Relaxed point defects in Ge4SeS3 (P-1)

Each is one defect in a periodic cell, named by the atoms that it adds and removes. Nearby atoms may have rearranged, and its site needn't be the most stable one. Unless it was free, the lattice is the bulk crystal's, which may come from another functional.

Ag in place of one Ge atom (AgGe31S24Se8, atomic moments summing to 0.7 μB), relaxed in r2SCAN+rVV10:
64
Lattice="-11.5448 -0.063 -0.0002 -3.5137 2.8246 -10.6598 -3.4232 -11.3331 -0.0014" pbc="T T T"
Ag -7.09 -7.244 -9.995
Ge -16.101 -4.587 -9.405
Ge -13.738 -1.822 -9.403
Ge -7.975 -1.803 -9.372
Ge -5.761 1.121 -9.391
Ge -12.498 -7.537 -9.331
Ge -10.221 -4.691 -9.323
Ge -11.377 0.958 -9.303
S -14.904 -7.967 -9.093
S -9.451 -7.881 -9.108
S -6.882 -4.786 -9.13
S -4.564 -2.119 -9.067
S -13.77 0.555 -9.066
S -12.599 -5.116 -9.046
S -10.342 -2.267 -9.045
S -8.112 0.621 -9.037
Se -6.356 -7.815 -7.384
S -15.527 -5.101 -7.054
S -9.697 -5.094 -6.984
S -5.164 0.676 -7.028
Se -13.268 -2.256 -6.93
Se -7.499 -2.155 -6.876
S -10.921 0.542 -6.935
Se -12.15 -7.885 -6.831
Ge -15.499 -7.503 -6.802
Ge -9.587 -7.506 -6.769
Ge -7.3 -4.724 -6.789
Ge -2.82 1.117 -6.759
Ge -13.165 -4.789 -6.698
Ge -10.768 -1.867 -6.68
Ge -5.002 -1.71 -6.705
Ge -8.549 0.917 -6.662
Ge -15.682 -9.557 -4.001
Ge -9.952 -9.518 -3.962
Ge -13.48 -6.791 -3.95
Ge -7.733 -6.739 -3.954
Ge -5.315 -3.828 -4.002
Ge -8.814 -1.149 -3.997
Ge -3.071 -1.056 -3.959
Ge -11.08 -3.856 -3.938
Se -5.22 -6.352 -3.766
S -7.584 -9.141 -3.673
Se -10.984 -6.376 -3.691
S -2.945 -3.455 -3.67
Se -12.118 -0.729 -3.662
Se -6.328 -0.702 -3.714
S -13.338 -9.19 -3.597
S -8.702 -3.543 -3.648
S -10.44 -9.22 -1.572
S -4.711 -9.129 -1.627
S -13.906 -6.352 -1.593
S -8.107 -6.375 -1.584
S -11.587 -3.517 -1.552
S -5.806 -3.538 -1.624
S -9.199 -0.753 -1.622
S -3.495 -0.664 -1.594
Ge -12.787 -9.694 -1.255
Ge -7.091 -9.579 -1.311
Ge -4.742 -6.71 -1.253
Ge -8.188 -3.957 -1.285
Ge -2.451 -3.868 -1.285
Ge -10.492 -6.807 -1.197
Ge -11.555 -1.129 -1.185
Ge -5.863 -1.134 -1.22

Li in place of one Ge atom (Ge31LiS24Se8, charge -1), relaxed in r2SCAN+rVV10:
64
Lattice="-11.5448 -0.063 -0.0002 -3.5137 2.8246 -10.6598 -3.4232 -11.3331 -0.0014" pbc="T T T"
Ge -6.891 -7.327 -9.574
Ge -5.742 1.122 -9.466
Ge -12.603 -7.461 -9.386
Ge -16.044 -4.597 -9.373
Ge -13.785 -1.751 -9.408
Ge -8.012 -1.757 -9.429
Ge -10.263 -4.636 -9.335
Ge -11.465 1.022 -9.338
S -9.259 -7.799 -9.123
S -6.89 -4.934 -9.078
S -10.382 -2.234 -9.057
S -8.107 0.657 -9.067
S -14.956 -7.892 -9.047
S -12.655 -5.039 -9.019
S -4.608 -2.134 -9.047
S -13.84 0.632 -9.015
Se -6.391 -7.765 -7.018
S -15.54 -5.065 -7.001
S -9.734 -5.05 -6.991
S -10.933 0.582 -6.977
S -5.214 0.691 -7.048
Se -12.114 -7.87 -6.917
Se -13.302 -2.201 -6.919
Se -7.536 -2.147 -6.923
Ge -15.451 -7.457 -6.672
Ge -9.6 -7.468 -6.731
Ge -13.174 -4.712 -6.659
Ge -7.363 -4.678 -6.686
Ge -10.81 -1.804 -6.674
Ge -5.051 -1.687 -6.663
Ge -8.559 0.937 -6.677
Ge -2.872 1.071 -6.622
Ge -9.89 -9.531 -4.028
Ge -7.67 -6.824 -4.047
Ge -5.303 -3.904 -3.973
Ge -13.446 -6.797 -3.95
Ge -11.099 -3.848 -3.95
Ge -8.847 -1.108 -3.941
Ge -15.697 -9.511 -3.839
Ge -3.131 -1.106 -3.843
S -13.296 -9.201 -3.652
S -7.585 -9.155 -3.737
Se -10.952 -6.37 -3.737
Se -5.171 -6.413 -3.735
S -2.935 -3.532 -3.667
Se -12.16 -0.723 -3.707
Se -6.355 -0.725 -3.72
S -8.736 -3.503 -3.639
S -10.388 -9.209 -1.63
S -13.829 -6.395 -1.578
S -8.09 -6.409 -1.64
S -5.824 -3.599 -1.61
S -11.603 -3.542 -1.58
S -9.287 -0.693 -1.577
Li -6.896 -9.733 -1.481
S -4.555 -9.171 -1.497
S -3.513 -0.808 -1.505
Ge -12.779 -9.604 -1.306
Ge -10.448 -6.823 -1.266
Ge -8.19 -4.011 -1.294
Ge -2.446 -3.92 -1.306
Ge -11.66 -1.129 -1.25
Ge -4.656 -6.83 -1.223
Ge -5.827 -1.184 -1.22

Li in place of one Ge atom (Ge31LiS24Se8, charge +1), loosely relaxed in r2SCAN+rVV10:
64
Lattice="-11.5448 -0.063 -0.0002 -3.5137 2.8246 -10.6598 -3.4232 -11.3331 -0.0014" pbc="T T T"
Ge -13.817 -1.76 -9.468
Ge -8.012 -1.759 -9.471
Ge -12.621 -7.386 -9.39
Ge -6.772 -7.435 -9.39
Ge -16.048 -4.656 -9.354
Ge -11.464 1.076 -9.413
Ge -10.347 -4.617 -9.324
Ge -5.63 1.004 -9.325
S -14.959 -7.853 -9.053
S -6.886 -5.021 -9.051
S -10.393 -2.235 -9.096
S -4.637 -2.157 -9.107
S -13.856 0.647 -9.103
S -8.039 0.66 -9.111
S -9.145 -7.909 -9.047
S -12.728 -4.989 -8.998
S -10.934 0.61 -7.07
S -15.588 -5.058 -6.974
S -9.787 -5.031 -7.019
Se -7.539 -2.186 -6.973
S -5.148 0.618 -6.98
Se -12.111 -7.849 -6.936
Se -6.349 -7.838 -6.89
Se -13.33 -2.17 -6.944
Ge -8.564 0.945 -6.758
Ge -15.413 -7.456 -6.653
Ge -9.622 -7.426 -6.671
Ge -7.405 -4.696 -6.689
Ge -10.817 -1.773 -6.716
Ge -5.044 -1.791 -6.742
Ge -2.761 0.973 -6.719
Ge -13.226 -4.689 -6.634
Ge -3.013 -1.171 -4.326
Ge -13.37 -6.813 -4.025
Ge -11.102 -3.886 -4.003
Ge -5.388 -3.826 -3.962
Ge -9.012 -1.116 -4.005
Ge -15.66 -9.51 -3.907
Ge -9.903 -9.542 -3.924
Se -10.873 -6.391 -3.757
Se -12.142 -0.731 -3.794
Se -6.539 -0.7 -3.81
S -13.233 -9.206 -3.715
Se -5.222 -6.366 -3.675
S -8.749 -3.518 -3.696
S -3.001 -3.491 -3.688
Ge -7.572 -7.141 -3.641
S -7.547 -9.657 -3.289
S -3.739 -0.137 -2.052
S -10.437 -9.214 -1.595
S -4.385 -9.156 -1.556
S -13.793 -6.343 -1.63
S -11.6 -3.563 -1.637
S -5.855 -3.426 -1.615
S -9.375 -0.708 -1.616
S -8.095 -6.369 -1.508
Ge -6.026 -0.971 -1.354
Ge -12.884 -9.584 -1.329
Ge -8.227 -3.885 -1.334
Ge -2.423 -3.895 -1.331
Ge -11.738 -1.154 -1.293
Ge -10.503 -6.815 -1.246
Ge -4.56 -6.838 -1.171
Li -6.448 -9.737 -0.521

Si in place of one S atom (Ge32S23Se8Si, charge -2), relaxed in r2SCAN+rVV10:
64
Lattice="-11.5448 -0.063 -0.0002 -3.5137 2.8246 -10.6598 -3.4232 -11.3331 -0.0014" pbc="T T T"
Ge -6.889 -7.406 -9.516
Ge -12.627 -7.464 -9.445
Ge -16.041 -4.607 -9.44
Ge -13.777 -1.78 -9.448
Ge -11.465 1.078 -9.4
Ge -5.69 1.091 -9.37
Ge -10.162 -4.682 -9.257
Ge -7.938 -1.866 -9.33
Si -6.903 -4.982 -9.199
S -14.996 -7.872 -9.058
S -9.272 -7.863 -9.072
S -12.588 -5.066 -9.094
S -4.581 -2.11 -9.083
S -13.83 0.607 -9.064
S -8.048 0.599 -9.095
S -10.299 -2.274 -9.03
S -15.512 -5.04 -7.065
Se -6.402 -7.813 -7.007
Se -13.261 -2.241 -6.959
S -10.921 0.576 -7.036
S -5.156 0.654 -7.004
Se -12.159 -7.875 -6.943
S -9.792 -5.07 -6.918
Se -7.508 -2.144 -6.859
Ge -7.398 -4.689 -6.812
Ge -9.656 -7.477 -6.673
Ge -13.139 -4.771 -6.746
Ge -10.788 -1.802 -6.669
Ge -4.997 -1.746 -6.706
Ge -8.564 0.943 -6.737
Ge -2.79 1.026 -6.698
Ge -15.496 -7.397 -6.607
Ge -7.611 -6.738 -4.069
Ge -5.294 -3.931 -4.09
Ge -9.918 -9.493 -3.968
Ge -11.126 -3.846 -3.958
Ge -3.065 -1.134 -4.001
Ge -15.734 -9.515 -3.928
Ge -13.521 -6.762 -3.929
Ge -8.893 -1.079 -3.943
Se -10.998 -6.366 -3.778
Se -5.17 -6.381 -3.812
Se -12.134 -0.729 -3.753
S -7.553 -9.166 -3.684
S -8.756 -3.469 -3.663
S -2.914 -3.522 -3.684
Se -6.392 -0.681 -3.736
S -13.369 -9.167 -3.645
S -8.103 -6.338 -1.675
S -5.825 -3.548 -1.687
S -4.67 -9.277 -1.563
S -10.447 -9.168 -1.61
S -13.787 -6.393 -1.557
S -11.59 -3.549 -1.591
S -9.304 -0.669 -1.573
S -3.53 -0.71 -1.631
Ge -12.823 -9.589 -1.271
Ge -7.042 -9.619 -1.325
Ge -8.182 -3.97 -1.331
Ge -2.421 -3.944 -1.307
Ge -5.89 -1.18 -1.267
Ge -10.492 -6.749 -1.249
Ge -11.681 -1.104 -1.193
Ge -4.489 -6.943 -0.595

Si in place of one S atom (Ge32S23Se8Si), loosely relaxed in r2SCAN+rVV10:
64
Lattice="-11.5448 -0.063 -0.0002 -3.5137 2.8246 -10.6598 -3.4232 -11.3331 -0.0014" pbc="T T T"
Ge -6.91 -7.331 -9.516
Ge -16.152 -4.581 -9.486
Ge -13.854 -1.743 -9.507
Ge -12.549 -7.588 -9.381
Ge -8.005 -1.781 -9.421
Ge -11.469 1.02 -9.442
Ge -5.704 1.078 -9.399
Ge -10.092 -4.713 -9.306
S -14.938 -7.89 -9.078
S -9.243 -7.833 -9.096
S -12.554 -5.147 -9.076
S -7.078 -4.954 -9.085
S -10.366 -2.297 -9.112
S -4.662 -2.111 -9.107
S -8.078 0.637 -9.079
S -13.859 0.652 -9.107
S -15.544 -5.046 -7.08
S -10.931 0.55 -7.057
Se -6.34 -7.781 -7.021
Se -13.324 -2.205 -7.026
S -5.176 0.664 -7.031
Se -12.117 -7.887 -6.877
S -9.78 -5.092 -6.932
Se -7.552 -2.163 -6.927
Ge -10.82 -1.834 -6.758
Ge -9.597 -7.511 -6.683
Ge -15.394 -7.434 -6.737
Ge -13.222 -4.69 -6.694
Ge -7.409 -4.708 -6.665
Ge -5.056 -1.739 -6.708
Ge -8.576 0.907 -6.702
Ge -2.799 1.029 -6.74
Ge -7.513 -6.891 -4.148
Ge -15.659 -9.505 -4.009
Ge -11.104 -3.855 -4.001
Ge -5.334 -3.858 -3.968
Ge -3.123 -1.088 -3.967
Ge -8.937 -0.96 -3.981
Ge -9.91 -9.495 -3.921
S -7.49 -9.263 -3.756
Ge -13.251 -6.736 -3.759
Se -12.16 -0.716 -3.772
Se -5.046 -6.383 -3.748
S -8.813 -3.327 -3.715
Se -6.411 -0.688 -3.748
S -13.282 -9.114 -3.625
S -2.981 -3.485 -3.63
Se -10.612 -6.29 -3.494
Si -8.601 -6.251 -2.014
S -4.645 -9.189 -1.637
S -5.925 -3.576 -1.636
S -11.625 -3.514 -1.614
S -9.339 -0.657 -1.595
S -3.543 -0.672 -1.6
S -10.412 -9.342 -1.505
S -13.838 -6.389 -1.458
Ge -7.057 -9.561 -1.4
Ge -8.365 -3.865 -1.379
Ge -12.801 -9.625 -1.254
Ge -4.711 -6.791 -1.263
Ge -2.445 -3.873 -1.251
Ge -5.925 -1.171 -1.262
Ge -11.71 -1.108 -1.271
Ge -10.214 -7.161 -0.454

Si in place of one S atom (Ge32S23Se8Si, charge +2), loosely relaxed in r2SCAN+rVV10:
64
Lattice="-11.5448 -0.063 -0.0002 -3.5137 2.8246 -10.6598 -3.4232 -11.3331 -0.0014" pbc="T T T"
Ge -6.935 -7.288 -9.596
Ge -13.839 -1.776 -9.49
Ge -8.023 -1.757 -9.473
Ge -16.156 -4.582 -9.449
Ge -10.187 -4.62 -9.357
Ge -11.434 0.989 -9.382
Ge -5.682 1.01 -9.388
Ge -12.582 -7.593 -9.347
S -7.103 -4.93 -9.157
S -9.252 -7.86 -9.119
S -12.603 -5.132 -9.088
S -10.398 -2.238 -9.133
S -4.651 -2.131 -9.105
S -13.834 0.647 -9.08
S -8.067 0.639 -9.07
S -14.942 -7.926 -9.041
S -15.574 -5.073 -7.054
Se -6.315 -7.828 -6.997
S -9.837 -5.022 -7.002
Se -13.34 -2.178 -6.981
Se -7.56 -2.118 -6.961
S -10.916 0.565 -7.016
S -5.158 0.658 -7.014
Se -12.114 -7.848 -6.845
Ge -7.476 -4.611 -6.803
Ge -15.346 -7.45 -6.682
Ge -9.659 -7.401 -6.697
Ge -13.263 -4.661 -6.665
Ge -10.827 -1.829 -6.736
Ge -5.047 -1.746 -6.703
Ge -8.552 0.917 -6.687
Ge -2.782 0.944 -6.728
Ge -7.28 -6.699 -4.794
Ge -11.041 -3.859 -3.991
Ge -5.232 -3.818 -4.039
Ge -8.834 -0.989 -3.976
Ge -15.68 -9.592 -3.948
Ge -3.045 -1.049 -3.941
Ge -10.05 -9.39 -3.754
Ge -13.301 -6.803 -3.819
Se -4.975 -6.336 -3.82
S -8.718 -3.389 -3.812
S -2.899 -3.443 -3.674
Se -12.091 -0.774 -3.742
Se -6.316 -0.609 -3.719
S -13.314 -9.183 -3.639
Se -10.624 -6.356 -3.641
S -7.807 -8.505 -3.106
Si -8.696 -6.62 -2.195
S -5.835 -3.593 -1.694
Ge -8.172 -4.122 -1.58
S -11.557 -3.579 -1.604
S -9.288 -0.749 -1.585
S -4.593 -9.227 -1.529
S -13.846 -6.408 -1.509
S -3.499 -0.738 -1.549
S -10.566 -9.376 -1.39
Ge -2.395 -3.894 -1.288
Ge -5.9 -1.173 -1.252
Ge -12.92 -9.708 -1.239
Ge -4.697 -6.805 -1.243
Ge -11.644 -1.198 -1.245
Ge -6.849 -9.799 -0.76
Ge -10.298 -7.181 -0.415

Si in place of one S atom (Ge32S23Se8Si, charge -1, atomic moments summing to 0.6 μB), loosely relaxed in r2SCAN+rVV10:
64
Lattice="-11.5448 -0.063 -0.0002 -3.5137 2.8246 -10.6598 -3.4232 -11.3331 -0.0014" pbc="T T T"
Ge -12.591 -7.446 -9.472
Ge -13.802 -1.703 -9.52
Ge -6.796 -7.456 -9.403
Ge -10.232 -4.654 -9.386
Ge -16.046 -4.618 -9.38
Ge -7.988 -1.778 -9.433
Ge -11.533 1.035 -9.45
Ge -5.604 1.029 -9.282
S -13.854 0.635 -9.184
S -14.994 -7.863 -9.115
S -12.617 -5.044 -9.101
S -6.86 -5.026 -9.057
S -10.36 -2.229 -9.111
S -4.632 -2.137 -9.088
S -8.023 0.623 -9.084
S -9.163 -7.892 -9.045
S -10.966 0.602 -7.069
Se -12.113 -7.878 -6.974
S -15.496 -5.067 -7.03
S -9.732 -5.086 -7.01
Se -13.304 -2.162 -7.011
Se -6.341 -7.754 -6.914
Se -7.538 -2.188 -6.944
S -5.268 0.634 -6.908
Ge -15.381 -7.481 -6.747
Ge -9.614 -7.486 -6.686
Ge -13.137 -4.667 -6.735
Ge -7.375 -4.718 -6.653
Ge -10.828 -1.766 -6.748
Ge -5.041 -1.754 -6.7
Ge -8.596 0.936 -6.715
Ge -3.075 1.21 -5.937
Ge -9.906 -9.631 -3.989
Ge -13.441 -6.81 -4.003
Ge -7.594 -6.772 -3.99
Ge -11.086 -3.902 -4.006
Ge -5.292 -3.832 -3.986
Ge -8.885 -1.146 -3.995
Ge -15.743 -9.567 -3.903
Si -7.523 -9.195 -3.853
Ge -3.07 -1.07 -3.915
S -13.354 -9.196 -3.689
Se -10.931 -6.43 -3.749
Se -5.144 -6.333 -3.745
S -8.738 -3.523 -3.659
S -2.937 -3.482 -3.678
Se -6.402 -0.766 -3.737
Se -12.152 -0.728 -3.664
S -10.458 -9.244 -1.65
S -4.667 -9.182 -1.557
S -13.87 -6.401 -1.612
S -8.083 -6.368 -1.64
S -11.59 -3.62 -1.626
S -5.815 -3.541 -1.609
S -9.26 -0.708 -1.614
S -3.507 -0.683 -1.571
Ge -7.078 -9.591 -1.413
Ge -12.838 -9.628 -1.329
Ge -10.453 -6.839 -1.253
Ge -8.201 -3.97 -1.289
Ge -2.429 -3.926 -1.311
Ge -4.695 -6.778 -1.228
Ge -5.875 -1.142 -1.208
Ge -11.568 -1.238 -1.081

Si in place of one S atom (Ge32S23Se8Si, charge +1, atomic moments summing to 0.6 μB), loosely relaxed in r2SCAN+rVV10:
64
Lattice="-11.5448 -0.063 -0.0002 -3.5137 2.8246 -10.6598 -3.4232 -11.3331 -0.0014" pbc="T T T"
Ge -6.873 -7.362 -9.487
Ge -16.116 -4.565 -9.458
Ge -13.832 -1.741 -9.5
Ge -12.543 -7.594 -9.393
Ge -8.01 -1.761 -9.434
Ge -11.453 1.001 -9.407
Ge -5.689 1.073 -9.39
Ge -10.109 -4.668 -9.345
S -14.928 -7.911 -9.063
S -9.222 -7.833 -9.076
S -12.543 -5.133 -9.119
S -7.004 -4.96 -9.106
S -10.37 -2.267 -9.112
S -4.653 -2.112 -9.103
S -13.852 0.647 -9.093
S -8.073 0.649 -9.078
S -15.529 -5.053 -7.085
Se -6.313 -7.795 -6.982
S -9.757 -5.057 -6.986
Se -13.328 -2.195 -7.018
S -10.921 0.572 -7.038
S -5.172 0.66 -7.021
Se -12.086 -7.861 -6.893
Se -7.555 -2.159 -6.94
Ge -9.59 -7.459 -6.68
Ge -15.363 -7.447 -6.721
Ge -13.213 -4.674 -6.7
Ge -7.39 -4.678 -6.693
Ge -10.822 -1.819 -6.747
Ge -5.055 -1.738 -6.703
Ge -8.557 0.925 -6.701
Ge -2.792 1.001 -6.727
Ge -7.452 -6.969 -4.173
Ge -15.668 -9.508 -3.981
Ge -5.352 -3.877 -3.978
Ge -11.159 -3.79 -4.026
Ge -3.131 -1.098 -3.967
Ge -8.95 -0.913 -3.991
Ge -9.898 -9.493 -3.911
Ge -13.3 -6.746 -3.782
S -8.85 -3.289 -3.759
Se -12.17 -0.717 -3.767
S -7.484 -9.286 -3.69
Se -5.065 -6.395 -3.682
Se -6.419 -0.675 -3.735
S -13.291 -9.124 -3.606
Se -10.673 -6.252 -3.596
S -3.003 -3.499 -3.634
Si -8.726 -6.225 -2.137
S -5.985 -3.579 -1.652
S -4.621 -9.219 -1.593
S -11.636 -3.511 -1.633
S -9.35 -0.66 -1.602
S -3.545 -0.708 -1.589
S -10.447 -9.351 -1.488
S -13.812 -6.389 -1.469
Ge -8.399 -3.867 -1.463
Ge -7.018 -9.623 -1.308
Ge -2.451 -3.877 -1.259
Ge -11.722 -1.114 -1.271
Ge -12.839 -9.636 -1.237
Ge -4.66 -6.818 -1.163
Ge -5.944 -1.175 -1.249
Ge -10.203 -7.224 -0.48

Si in place of one S atom (Ge32S23Se8Si, charge +4), loosely relaxed in r2SCAN+rVV10:
64
Lattice="-11.5448 -0.063 -0.0002 -3.5137 2.8246 -10.6598 -3.4232 -11.3331 -0.0014" pbc="T T T"
Ge -16.045 -3.931 -10.43
Ge -8.299 -1.523 -10.024
S -15.858 -1.885 -9.394
Ge -13.468 -1.628 -9.372
Ge -5.698 1.149 -9.402
Ge -6.651 -7.452 -9.286
Ge -12.603 -7.405 -9.333
Ge -11.423 1.117 -9.313
Ge -10.197 -4.584 -9.141
S -8.099 0.722 -9.095
S -14.99 -7.823 -9.008
S -9.126 -7.752 -9.015
S -12.651 -5.006 -9.016
S -10.394 -2.18 -8.975
S -13.777 0.707 -9.007
Si -5.714 -5.074 -8.627
Se -7.058 -3.264 -7.941
S -5.21 0.505 -7.07
S -15.764 -5.147 -6.995
Ge -4.905 -1.941 -7.024
S -10.964 0.66 -6.95
Se -13.33 -2.187 -6.862
Se -12.082 -7.931 -6.826
Se -6.359 -7.855 -6.796
Ge -9.563 -7.547 -6.655
S -9.906 -5.133 -6.727
Ge -13.258 -4.689 -6.738
Ge -8.578 0.847 -6.724
Ge -15.429 -7.541 -6.646
Ge -10.806 -1.71 -6.61
Ge -2.862 0.918 -6.636
Ge -7.802 -4.678 -5.704
Ge -13.339 -7.053 -4.404
Ge -9.844 -9.558 -4.045
Ge -11.278 -3.848 -4.045
Ge -3.142 -1.056 -3.951
Ge -8.909 -0.955 -3.996
Ge -15.695 -9.579 -3.93
Ge -5.389 -3.876 -3.862
Ge -7.662 -6.855 -3.825
S -8.86 -3.436 -3.753
Se -6.378 -0.743 -3.79
S -13.278 -9.324 -3.693
Se -10.982 -6.398 -3.674
S -3.046 -3.496 -3.677
Se -12.183 -0.758 -3.685
S -7.509 -9.202 -3.579
Se -5.204 -6.37 -3.506
S -11.64 -3.539 -1.683
S -10.393 -9.279 -1.605
S -13.906 -6.327 -1.581
S -9.288 -0.719 -1.587
S -3.559 -0.687 -1.571
S -4.576 -9.245 -1.517
S -8.286 -6.325 -1.451
S -6.013 -3.471 -1.507
Ge -10.501 -7.007 -1.381
Ge -2.483 -3.767 -1.355
Ge -12.819 -9.671 -1.325
Ge -8.429 -3.867 -1.293
Ge -6.98 -9.642 -1.17
Ge -11.679 -1.135 -1.184
Ge -5.969 -1.004 -1.248
Ge -4.703 -6.887 -1.071

Si in place of one S atom (Ge32S23Se8Si, charge +3, atomic moments summing to 0.6 μB), relaxed in r2SCAN+rVV10:
64
Lattice="-11.5448 -0.063 -0.0002 -3.5137 2.8246 -10.6598 -3.4232 -11.3331 -0.0014" pbc="T T T"
Ge -16.201 -4.099 -10.357
Ge -8.237 -1.582 -9.96
Ge -13.59 -1.693 -9.459
Ge -12.616 -7.454 -9.372
Ge -5.669 1.134 -9.374
S -4.412 -1.923 -9.338
Ge -11.42 1.084 -9.34
Ge -6.784 -7.337 -9.217
Ge -10.255 -4.587 -9.225
S -12.68 -5.04 -9.078
S -10.438 -2.165 -9.066
S -8.065 0.685 -9.09
S -14.99 -7.854 -9.041
S -9.169 -7.758 -8.983
S -13.784 0.657 -9.05
Si -6.045 -4.905 -8.51
Se -7.201 -2.961 -7.655
S -15.905 -5.114 -7.055
S -5.187 0.531 -7.041
S -10.958 0.637 -6.975
Se -13.298 -2.21 -6.929
Ge -4.906 -1.892 -6.938
Se -12.113 -7.93 -6.843
Se -6.361 -7.92 -6.79
S -9.961 -5.081 -6.785
Ge -13.335 -4.702 -6.805
Ge -15.461 -7.486 -6.682
Ge -10.783 -1.745 -6.688
Ge -8.575 0.858 -6.724
Ge -2.816 0.89 -6.671
Ge -9.627 -7.484 -6.62
Ge -7.86 -4.644 -5.704
Ge -13.289 -7.006 -4.269
Ge -9.841 -9.547 -3.993
Ge -11.251 -3.901 -4
Ge -3.115 -1.056 -3.971
Ge -8.908 -0.974 -3.955
Ge -15.649 -9.568 -3.931
Ge -7.619 -6.873 -3.866
Ge -5.332 -3.886 -3.941
Se -6.381 -0.741 -3.78
Se -5.144 -6.382 -3.662
S -8.837 -3.462 -3.714
S -2.996 -3.496 -3.706
Se -12.158 -0.747 -3.698
S -13.238 -9.3 -3.641
S -7.474 -9.24 -3.61
Se -10.923 -6.412 -3.627
S -10.345 -9.263 -1.577
S -13.941 -6.319 -1.603
S -11.642 -3.531 -1.646
S -5.882 -3.498 -1.553
S -9.279 -0.724 -1.564
S -3.527 -0.692 -1.592
S -4.589 -9.199 -1.538
S -8.006 -6.383 -1.503
Ge -2.477 -3.783 -1.359
Ge -12.733 -9.647 -1.266
Ge -8.242 -3.995 -1.26
Ge -5.921 -1.04 -1.257
Ge -6.99 -9.632 -1.229
Ge -10.385 -6.93 -1.21
Ge -4.757 -6.823 -1.203
Ge -11.673 -1.117 -1.189

Sn in place of one Se atom (Ge32S24Se7Sn, charge -2), loosely relaxed in r2SCAN+rVV10:
64
Lattice="-11.5448 -0.063 -0.0002 -3.5137 2.8246 -10.6598 -3.4232 -11.3331 -0.0014" pbc="T T T"
Ge -13.773 -1.774 -9.456
Ge -12.535 -7.521 -9.4
Ge -6.82 -7.389 -9.432
Ge -16.03 -4.594 -9.399
Ge -10.257 -4.647 -9.4
Ge -8.007 -1.791 -9.414
Ge -5.755 1.084 -9.443
Ge -11.478 1.048 -9.327
S -9.233 -7.83 -9.197
S -12.604 -5.112 -9.053
S -6.878 -4.956 -9.139
S -4.61 -2.127 -9.086
S -8.131 0.634 -9.101
S -14.907 -7.883 -9.021
S -10.367 -2.237 -9.048
S -13.864 0.594 -9.021
S -5.3 0.658 -7.062
S -9.675 -5.131 -7.018
S -15.488 -5.002 -7.025
Se -13.255 -2.25 -6.964
S -10.958 0.582 -6.983
Se -12.047 -7.914 -6.923
Se -7.542 -2.191 -6.938
Sn -6.366 -7.793 -6.804
Ge -9.509 -7.53 -6.827
Ge -7.323 -4.784 -6.78
Ge -13.147 -4.741 -6.697
Ge -10.791 -1.817 -6.677
Ge -5.08 -1.689 -6.713
Ge -8.559 0.911 -6.711
Ge -2.923 0.897 -6.654
Ge -15.308 -7.39 -6.648
Ge -7.48 -6.935 -4.461
Ge -15.694 -9.509 -3.994
Ge -13.427 -6.773 -3.973
Ge -5.296 -3.852 -3.97
Ge -3.117 -1.074 -3.997
Ge -9.928 -9.515 -3.942
Ge -11.1 -3.889 -3.919
Ge -8.906 -1.13 -3.92
S -7.546 -9.251 -3.698
Se -10.917 -6.386 -3.68
Se -5.098 -6.348 -3.721
Se -12.17 -0.706 -3.722
Se -6.411 -0.718 -3.713
S -13.328 -9.178 -3.63
S -8.759 -3.505 -3.6
S -2.931 -3.483 -3.643
S -10.392 -9.23 -1.579
S -4.695 -9.155 -1.634
S -13.876 -6.389 -1.552
S -8.076 -6.37 -1.565
S -5.822 -3.551 -1.6
S -11.619 -3.535 -1.555
S -9.329 -0.678 -1.552
S -3.549 -0.669 -1.583
Ge -7.085 -9.565 -1.32
Ge -2.445 -3.927 -1.269
Ge -12.826 -9.602 -1.243
Ge -10.375 -6.809 -1.183
Ge -4.727 -6.761 -1.222
Ge -8.198 -4.035 -1.231
Ge -11.697 -1.097 -1.199
Ge -5.899 -1.145 -1.222

Sn in place of one Se atom (Ge32S24Se7Sn), relaxed in r2SCAN+rVV10:
64
Lattice="-11.5448 -0.063 -0.0002 -3.5137 2.8246 -10.6598 -3.4232 -11.3331 -0.0014" pbc="T T T"
Ge -6.957 -7.314 -9.726
Ge -16.014 -4.586 -9.411
Ge -10.279 -4.637 -9.364
Ge -8.001 -1.815 -9.395
Ge -13.778 -1.677 -9.377
Ge -5.716 1.022 -9.394
Ge -12.57 -7.488 -9.339
S -6.92 -4.928 -9.265
S -9.286 -7.848 -9.243
Ge -11.486 1.07 -9.246
S -4.598 -2.119 -9.073
S -12.631 -5.075 -9.017
S -10.365 -2.234 -9.03
S -8.085 0.596 -9.048
S -14.935 -7.867 -8.94
S -13.859 0.717 -8.852
Sn -6.345 -7.807 -7.131
S -9.68 -5.136 -7.021
S -15.538 -4.951 -7.017
S -5.32 0.623 -6.989
Se -11.973 -7.903 -6.866
Ge -9.448 -7.517 -6.897
Ge -7.322 -4.873 -6.933
Se -7.503 -2.322 -6.898
Se -13.269 -2.193 -6.92
S -10.914 0.6 -6.929
Ge -13.19 -4.688 -6.659
Ge -10.782 -1.802 -6.653
Ge -5.053 -1.756 -6.685
Ge -8.516 0.908 -6.658
Ge -15.34 -7.316 -6.571
Ge -3.005 0.962 -6.44
Ge -15.685 -9.563 -4.05
Ge -13.452 -6.781 -3.973
Ge -5.298 -3.83 -3.973
Ge -3.105 -1.115 -3.989
Ge -9.997 -9.503 -3.921
Ge -7.753 -6.717 -3.889
Ge -11.083 -3.87 -3.921
Ge -8.87 -1.12 -3.934
Se -5.218 -6.355 -3.754
S -13.327 -9.2 -3.679
S -7.617 -9.133 -3.665
Se -10.939 -6.385 -3.687
Se -12.154 -0.74 -3.73
Se -6.393 -0.686 -3.686
S -8.719 -3.513 -3.625
S -2.929 -3.527 -3.634
S -4.708 -9.162 -1.676
S -13.87 -6.416 -1.566
S -11.593 -3.537 -1.555
S -5.814 -3.535 -1.603
S -9.314 -0.688 -1.564
S -3.52 -0.68 -1.595
S -10.46 -9.197 -1.547
S -8.103 -6.354 -1.536
Ge -12.863 -9.605 -1.311
Ge -7.076 -9.597 -1.319
Ge -4.718 -6.77 -1.259
Ge -8.195 -3.92 -1.265
Ge -2.433 -3.943 -1.269
Ge -10.493 -6.788 -1.2
Ge -11.678 -1.115 -1.236
Ge -5.877 -1.129 -1.2
